Relaxed crystal structures

NaMn3V4O12 (Im-3), relaxed in r2SCAN:
{"group": "Im-3", "cell": {"a": 7.328}, "sites": [["Na", "2a", 0, 0, 0], ["Mn", "6b", 0, 0.5, 0.5], ["V", "8c", 0.25, 0.25, 0.25], ["O", "24g", 0, 0.1838, 0.3094]]}

LaMn3V4O12 (Im-3), relaxed in r2SCAN:
{"group": "Im-3", "cell": {"a": 7.454}, "sites": [["La", "2a", 0, 0, 0], ["Mn", "6b", 0, 0.5, 0.5], ["V", "8c", 0.25, 0.25, 0.25], ["O", "24g", 0, 0.179, 0.3057]]}

MgMn2Ti3O8 (R-3m), relaxed in r2SCAN:
{"group": "R-3m", "cell": {"a": 5.977, "c": 15.033}, "sites": [["Mg", "3a", 0, 0, 0], ["Ti", "9d", 0.5, 0, 0.5], ["Mn", "6c", 0, 0, 0.3755], ["O", "6c", 0, 0, 0.2407], ["O", "18h", 0.1517, -0.1517, 0.0907]]}

NaMn3Nb4O12 (Im-3), relaxed in r2SCAN:
{"group": "Im-3", "cell": {"a": 7.716}, "sites": [["Na", "2a", 0, 0, 0], ["Mn", "6b", 0, 0.5, 0.5], ["Nb", "8c", 0.25, 0.25, 0.25], ["O", "24g", 0, 0.1896, 0.3016]]}

NaMn3Nb4O12 (Im-3), relaxed in PBE+U:
{"group": "Im-3", "cell": {"a": 7.799}, "sites": [["Na", "2a", 0, 0, 0], ["Mn", "6b", 0, 0.5, 0.5], ["Nb", "8c", 0.25, 0.25, 0.25], ["O", "24g", 0, 0.1935, 0.2993]]}
